Relaxed structures: Pd(111) on C-ended W2C(110) (ζ-Fe2N structure)

The metal film is strained to fit the substrate, and the learned potential PET-MAD placed it. DFT then relaxed the substrate's upper half and the film's two nearest planes, with the rest of the film rigid.

The strained film alone (68 Pd atoms), relaxed in r2SCAN+rVV10:
68
Lattice="7.6788 0 0 0 15.5855 0 0 0 29.7899" pbc="T T F"
Pd 6.569 0.53 17.687
Pd 1.599 1.441 17.703
Pd 4.306 2.352 17.693
Pd 7.018 3.272 17.69
Pd 2.061 4.19 17.691
Pd 4.754 5.104 17.703
Pd 7.476 6.015 17.689
Pd 2.499 6.942 17.692
Pd 5.203 7.849 17.707
Pd 0.234 8.777 17.691
Pd 2.953 9.682 17.689
Pd 5.678 10.6 17.694
Pd 0.703 11.527 17.708
Pd 3.416 12.421 17.684
Pd 6.123 13.361 17.706
Pd 1.153 14.274 17.693
Pd 3.865 15.18 17.697
Pd 0.441 0.186 19.855
Pd 3.148 1.101 19.857
Pd 5.861 2.019 19.855
Pd 0.893 2.935 19.851
Pd 3.603 3.853 19.858
Pd 6.311 4.769 19.851
Pd 1.343 5.687 19.855
Pd 4.055 6.604 19.862
Pd 6.764 7.518 19.853
Pd 1.795 8.437 19.854
Pd 4.508 9.35 19.852
Pd 7.223 10.271 19.858
Pd 2.256 11.189 19.851
Pd 4.957 12.103 19.858
Pd 7.668 13.02 19.858
Pd 2.701 13.933 19.85
Pd 5.414 14.858 19.853
Pd 4.727 0.771 21.981
Pd 7.437 1.688 21.981
Pd 2.468 2.605 21.981
Pd 5.179 3.522 21.981
Pd 0.21 4.439 21.981
Pd 2.92 5.355 21.981
Pd 5.63 6.272 21.981
Pd 0.662 7.189 21.981
Pd 3.372 8.106 21.981
Pd 6.082 9.023 21.981
Pd 1.113 9.939 21.981
Pd 3.824 10.856 21.981
Pd 6.534 11.773 21.981
Pd 1.565 12.69 21.981
Pd 4.275 13.607 21.981
Pd 6.985 14.523 21.981
Pd 2.017 15.44 21.981
Pd 6.383 0.466 24.228
Pd 1.414 1.383 24.228
Pd 4.125 2.299 24.228
Pd 6.835 3.216 24.228
Pd 1.866 4.133 24.228
Pd 4.576 5.05 24.228
Pd 7.286 5.967 24.228
Pd 2.318 6.883 24.228
Pd 5.028 7.8 24.228
Pd 0.059 8.717 24.228
Pd 2.769 9.634 24.228
Pd 5.48 10.55 24.228
Pd 0.511 11.467 24.228
Pd 3.221 12.384 24.228
Pd 5.931 13.301 24.228
Pd 0.963 14.218 24.228
Pd 3.673 15.134 24.228

The substrate's slab alone (36 C and 72 W atoms), relaxed in r2SCAN+rVV10:
108
Lattice="7.6788 0 0 0 15.5855 0 0 0 29.7899" pbc="T T F"
C 3.2 1.137 5.502
C 7.039 1.46 5.5
C 3.2 6.332 5.502
C 7.039 6.655 5.5
C 3.2 11.527 5.502
C 7.039 11.85 5.5
W 5.256 0.473 5.756
W 1.415 2.124 5.757
W 5.256 5.669 5.756
W 1.415 7.319 5.757
W 5.256 10.864 5.756
W 1.415 12.514 5.757
W 6.268 3.07 6.526
W 2.428 4.724 6.526
W 6.268 8.265 6.526
W 2.428 9.919 6.526
W 6.268 13.46 6.526
W 2.428 15.114 6.526
W 0.01 0.428 7.279
W 3.85 2.17 7.279
W 0.01 5.623 7.279
W 3.85 7.365 7.279
W 0.01 10.818 7.279
W 3.85 12.56 7.279
W 1.103 2.923 8.242
W 4.942 4.869 8.243
W 1.103 8.118 8.242
W 4.942 10.064 8.243
W 1.103 13.314 8.242
W 4.942 15.259 8.243
C 3.019 3.883 8.284
C 6.859 3.91 8.284
C 3.019 9.078 8.284
C 6.859 9.105 8.284
C 3.019 14.273 8.284
C 6.859 14.3 8.284
W 2.243 0.434 9.183
W 6.082 2.163 9.182
W 2.243 5.629 9.183
W 6.082 7.358 9.182
W 2.243 10.824 9.183
W 6.082 12.553 9.182
W 3.537 3.019 10.085
W 7.377 4.774 10.085
W 3.537 8.214 10.085
W 7.377 9.969 10.085
W 3.537 13.409 10.085
W 7.377 15.164 10.085
W 4.705 0.443 11.029
C 2.793 1.302 11.03
C 6.633 1.296 11.03
W 0.866 2.155 11.029
W 4.705 5.638 11.029
C 2.793 6.497 11.03
C 6.633 6.491 11.03
W 0.866 7.35 11.029
W 4.705 10.833 11.029
C 2.793 11.692 11.03
C 6.633 11.686 11.03
W 0.866 12.545 11.029
W 5.871 3.003 12.012
C 0.126 3.867 11.958
C 3.965 3.925 11.958
W 2.032 4.79 12.012
W 5.871 8.198 12.012
C 0.126 9.062 11.958
C 3.965 9.12 11.958
W 2.032 9.985 12.012
W 5.871 13.393 12.012
C 0.126 14.257 11.958
C 3.965 14.316 11.958
W 2.032 15.181 12.012
W 7.104 0.421 12.895
W 3.264 2.176 12.895
W 7.104 5.617 12.895
W 3.264 7.371 12.895
W 7.104 10.812 12.895
W 3.264 12.566 12.895
W 0.537 2.966 13.842
W 4.376 4.826 13.842
W 0.537 8.161 13.842
W 4.376 10.021 13.842
W 0.537 13.356 13.842
W 4.376 15.216 13.842
W 1.725 0.466 14.611
W 5.564 2.131 14.611
W 1.725 5.661 14.611
W 5.564 7.326 14.611
W 1.725 10.857 14.611
W 5.564 12.521 14.611
C 3.642 1.305 14.907
C 7.481 1.292 14.906
C 3.642 6.5 14.907
C 7.481 6.487 14.906
C 3.642 11.695 14.907
C 7.481 11.682 14.906
W 3.029 3.175 15.449
W 6.868 4.617 15.449
W 3.029 8.37 15.449
W 6.868 9.812 15.449
W 3.029 13.565 15.449
W 6.868 15.008 15.449
C 4.97 3.808 15.753
C 1.13 3.984 15.753
C 4.97 9.003 15.753
C 1.13 9.179 15.753
C 4.97 14.198 15.753
C 1.13 14.374 15.753

The strained film alone (68 Pd atoms), relaxed in r2SCAN+rVV10:
68
Lattice="7.6788 0 0 0 15.5855 0 0 0 29.7899" pbc="T T F"
Pd 3.51 0.268 18.143
Pd 6.22 1.185 18.143
Pd 1.252 2.102 18.143
Pd 3.962 3.019 18.143
Pd 6.672 3.935 18.143
Pd 1.703 4.852 18.143
Pd 4.414 5.769 18.143
Pd 7.124 6.686 18.143
Pd 2.155 7.603 18.143
Pd 4.865 8.519 18.143
Pd 7.575 9.436 18.143
Pd 2.607 10.353 18.143
Pd 5.317 11.27 18.143
Pd 0.348 12.187 18.143
Pd 3.058 13.103 18.143
Pd 5.769 14.02 18.143
Pd 0.8 14.937 18.143
Pd 0.127 0.859 20.322
Pd 2.837 1.776 20.322
Pd 5.547 2.693 20.322
Pd 0.579 3.609 20.322
Pd 3.289 4.526 20.322
Pd 5.999 5.443 20.322
Pd 1.03 6.36 20.322
Pd 3.74 7.277 20.322
Pd 6.451 8.193 20.322
Pd 1.482 9.11 20.322
Pd 4.192 10.027 20.322
Pd 6.902 10.944 20.322
Pd 1.934 11.86 20.322
Pd 4.644 12.777 20.322
Pd 7.354 13.694 20.322
Pd 2.385 14.611 20.322
Pd 5.096 15.528 20.322
Pd 1.729 0.538 22.467
Pd 4.439 1.454 22.467
Pd 7.15 2.371 22.467
Pd 2.181 3.288 22.467
Pd 4.891 4.205 22.467
Pd 7.601 5.122 22.467
Pd 2.633 6.038 22.467
Pd 5.343 6.955 22.467
Pd 0.374 7.872 22.467
Pd 3.084 8.789 22.467
Pd 5.794 9.706 22.467
Pd 0.826 10.622 22.467
Pd 3.536 11.539 22.467
Pd 6.246 12.456 22.467
Pd 1.278 13.373 22.467
Pd 3.988 14.29 22.467
Pd 6.698 15.206 22.467
Pd 3.385 0.232 24.714
Pd 6.096 1.149 24.714
Pd 1.127 2.066 24.714
Pd 3.837 2.982 24.714
Pd 6.547 3.899 24.714
Pd 1.579 4.816 24.714
Pd 4.289 5.733 24.714
Pd 6.999 6.649 24.714
Pd 2.03 7.566 24.714
Pd 4.74 8.483 24.714
Pd 7.451 9.4 24.714
Pd 2.482 10.317 24.714
Pd 5.192 11.234 24.714
Pd 0.224 12.15 24.714
Pd 2.934 13.067 24.714
Pd 5.644 13.984 24.714
Pd 0.675 14.901 24.714
